Relaxed crystal structures

KTaSe3 (Cmc21), relaxed in r2SCAN+rVV10:
{"group": "Cmc2_1", "cell": {"a": 7.252, "b": 12.372, "c": 6.091}, "sites": [["K", "4a", 0, 0.3417, 0.75], ["Ta", "4a", 0, 0.028, -0.0234], ["Se", "4a", 0, 0.1633, 0.276], ["Se", "8b", 0.2477, -0.089, 0.2382]]}

CsKTa2Se6 (Cm), relaxed in r2SCAN+rVV10:
{"group": "Cm", "cell": {"a": 12.726, "b": 7.408, "c": 6.126, "beta": 91.85}, "sites": [["K", "2a", 0.341, 0, 0.75], ["Cs", "2a", 0.6589, 0, 0.2536], ["Ta", "2a", 0.0255, 0, 0.9746], ["Ta", "2a", 0.9744, 0, 0.4709], ["Se", "2a", 0.158, 0, 0.2849], ["Se", "2a", 0.842, 0, 0.7634], ["Se", "4b", 0.9123, 0.2433, 0.2359], ["Se", "4b", 0.0869, 0.2429, 0.7471]]}

CsKNb2Se6 (Cm), relaxed in r2SCAN+rVV10:
{"group": "Cm", "cell": {"a": 12.673, "b": 7.411, "c": 6.14, "beta": 91.74}, "sites": [["K", "2a", 0.341, 0, 0.75], ["Cs", "2a", 0.6554, 0, 0.2546], ["Nb", "2a", 0.0284, 0, 0.9765], ["Nb", "2a", 0.9682, 0, 0.4724], ["Se", "2a", 0.1569, 0, 0.2902], ["Se", "2a", 0.8398, 0, 0.7698], ["Se", "4b", 0.9093, 0.2439, 0.2365], ["Se", "4b", 0.0864, 0.2434, 0.7472]]}

CsKPa2Se6 (P-6m2), relaxed in r2SCAN+rVV10:
{"group": "P-6m2", "cell": {"a": 7.476, "c": 7.139}, "sites": [["K", "1e", "2/3", "1/3", 0], ["Cs", "1d", "1/3", "2/3", 0.5], ["Pa", "2g", 0, 0, 0.25], ["Se", "3j", 0.1651, -0.1651, 0], ["Se", "3k", -0.1649, 0.1649, 0.5]]}

CsKPa2Se6 (Fm-3m), relaxed in r2SCAN+rVV10:
{"group": "Fm-3m", "cell": {"a": 10.956}, "sites": [["K", "4a", 0, 0, 0], ["Cs", "4b", 0.5, 0.5, 0.5], ["Pa", "8c", 0.25, 0.25, 0.25], ["Se", "24d", 0, 0.25, 0.25]]}

CsKPa2Se6 (R32), relaxed in r2SCAN+rVV10:
{"group": "R32", "cell": {"a": 7.728, "c": 18.831}, "sites": [["Cs", "3a", 0, 0, 0], ["K", "3b", 0, 0, 0.5], ["Pa", "6c", 0, 0, 0.2495], ["Se", "9d", 0.4718, 0, 0], ["Se", "9e", 0.5487, 0, 0.5]]}
